Relaxed structures from a DFT study of a free-standing (100) film of 7 cation layers cut from tetragonal (P42/nmc) Hf0.5Zr0.5O2; indexed on a 3.6 × 3.6 × 5.2 Å cell, Hf and Zr in alternate planes, bare

They can include metastable forms, forms that only their symmetry keeps from distorting, and reference structures, such as a clean host or a free molecule. Many lattices were held, and may come from another functional. Learned potentials proposed many of the starting structures, and made any amorphous part.

A film (7 Hf, 28 O and 7 Zr atoms), relaxed in r2SCAN+rVV10:
42
Lattice="5.1805 0 0 0 7.1601 0 0 0 25" pbc="T T F"
O 0.927 1.762 6.992
O 3.377 1.783 7.05
O 0.947 5.405 7.012
O 3.389 5.389 7.066
Hf 2.081 0.015 7.35
Zr 2.077 3.572 7.319
Hf 4.719 1.792 8.592
Zr 4.731 5.376 8.604
O 0.711 3.559 8.823
O 0.755 0.031 8.888
O 3.386 0.02 8.881
O 3.347 3.569 8.879
O 4.17 1.835 10.639
O 4.137 5.34 10.661
O 1.605 1.806 10.839
Hf 2.577 3.586 10.828
O 1.565 5.355 10.778
Zr 2.52 7.153 10.796
Zr 0.013 1.792 12.499
O 1.057 3.605 12.499
O 3.686 3.592 12.522
Hf 5.175 5.372 12.5
O 1.057 7.139 12.499
O 3.687 7.156 12.476
O 1.603 1.778 14.16
Zr 2.519 3.591 14.202
O 1.563 5.39 14.219
Hf 2.576 7.158 14.17
O 4.135 5.407 14.338
O 4.167 1.752 14.36
O 3.342 0.017 16.12
O 0.749 3.554 16.111
O 3.38 3.567 16.119
O 0.706 0.026 16.177
Hf 4.713 1.794 16.408
Zr 4.724 5.37 16.397
Hf 2.074 3.57 17.649
Zr 2.071 0.013 17.679
O 3.37 1.803 17.949
O 3.381 5.359 17.934
O 0.92 1.822 18.008
O 0.939 5.339 17.987

A film (7 Hf, 28 O and 7 Zr atoms), relaxed in r2SCAN+rVV10:
42
Lattice="5.1805 0 0 0 7.1601 0 0 0 25" pbc="T T F"
O 1.195 1.76 6.989
O 3.645 1.783 7.047
O 1.214 5.406 7.008
O 3.656 5.386 7.064
Hf 2.35 0.014 7.348
Zr 2.347 3.572 7.318
Hf 4.989 1.791 8.588
Zr 5.002 5.375 8.599
O 0.981 3.559 8.818
O 1.026 0.029 8.886
O 3.658 0.02 8.878
O 3.618 3.568 8.878
O 4.447 1.834 10.638
O 4.421 5.339 10.659
O 1.882 1.806 10.839
Hf 2.859 3.585 10.83
O 1.849 5.354 10.78
Zr 2.802 7.154 10.796
Zr 0.295 1.792 12.5
O 1.341 3.604 12.5
O 3.97 3.592 12.523
Hf 0.278 5.372 12.5
O 1.341 7.14 12.499
O 3.97 7.156 12.476
O 1.881 1.777 14.162
Zr 2.801 3.589 14.203
O 1.849 5.39 14.219
Hf 2.859 7.158 14.169
O 4.42 5.409 14.34
O 4.446 1.753 14.361
O 3.616 0.018 16.121
O 1.025 3.555 16.113
O 3.657 3.567 16.122
O 0.979 0.026 16.182
Hf 4.988 1.795 16.412
Zr 5.001 5.371 16.401
Zr 2.345 0.014 17.682
Hf 2.348 3.571 17.652
O 3.654 5.361 17.936
O 1.194 1.824 18.011
O 3.644 1.803 17.952
O 1.213 5.339 17.992

A film (7 Hf, 28 O and 7 Zr atoms), relaxed in r2SCAN+rVV10:
42
Lattice="5.1805 0 0 0 7.1601 0 0 0 25.6" pbc="T T F"
O 0.868 1.805 7.011
O 0.884 5.44 7.017
O 3.302 1.818 7.091
O 3.314 5.429 7.083
Hf 2.012 0.057 7.401
Zr 2.012 3.602 7.376
Hf 4.66 1.825 8.603
Zr 4.676 5.42 8.566
O 0.608 3.603 8.816
O 0.639 0.064 8.87
O 3.295 0.052 8.953
O 3.273 3.611 8.955
O 4.267 1.844 10.679
O 4.238 5.397 10.716
O 1.732 5.396 10.795
Zr 2.757 0.068 10.989
O 1.714 1.854 10.996
Hf 2.79 3.602 10.994
Hf 0.234 5.406 12.356
O 4.007 0.138 12.605
Zr 0.331 1.837 12.635
O 4.04 3.529 12.59
O 1.415 3.766 12.695
O 1.376 7.073 12.68
O 2.033 1.829 14.028
O 4.474 5.41 14.228
Hf 2.987 0.094 14.444
Zr 2.979 3.605 14.437
O 4.514 1.827 14.607
O 1.992 5.453 14.695
Zr 0.399 5.433 16.022
O 1.464 3.428 16.079
O 1.46 0.279 16.18
O 4.055 3.817 16.339
O 4.052 6.994 16.307
Hf 0.109 1.863 16.631
Hf 2.61 3.671 17.83
O 1.275 5.371 17.814
Zr 2.716 7.08 17.886
O 3.787 1.805 17.987
O 1.34 2.059 18.249
O 3.545 5.435 18.589

A film (7 Hf, 28 O and 7 Zr atoms), relaxed in r2SCAN+rVV10:
42
Lattice="5.1805 0 0 0 7.1601 0 0 0 26.2" pbc="T T F"
O 3.36 5.246 7.014
O 0.962 1.041 7.263
O 3.44 1.786 7.761
Zr 2.473 3.676 7.788
Hf 2.409 6.941 7.805
O 1.081 5.363 7.877
Hf 5.099 1.465 8.909
O 0.866 3.218 9.07
O 3.923 6.824 9.273
O 3.472 3.986 9.505
Zr 0.066 5.159 9.587
O 1.384 0.045 9.674
O 4.167 1.755 10.894
Zr 2.911 0.149 11.193
O 1.298 4.896 11.16
Hf 2.893 3.574 11.485
O 1.72 1.928 11.563
O 4.003 5.474 11.552
O 1.661 6.913 12.843
O 4.233 3.334 13.047
Zr 0.422 1.793 13.101
Hf 0.291 5.374 13.1
O 4.235 0.253 13.154
O 1.66 3.834 13.358
O 1.721 1.658 14.637
O 4.003 5.273 14.649
Hf 2.894 0.013 14.716
Zr 2.912 3.438 15.006
O 1.298 5.851 15.041
O 4.169 1.832 15.306
O 1.386 3.541 16.526
Zr 0.067 5.589 16.615
O 3.472 6.761 16.695
O 3.926 3.923 16.926
O 0.869 0.369 17.13
Hf 5.103 2.122 17.29
O 1.083 5.383 18.323
O 3.446 1.8 18.441
Hf 2.412 3.807 18.394
Zr 2.474 7.074 18.413
O 0.969 2.542 18.937
O 3.362 5.502 19.186
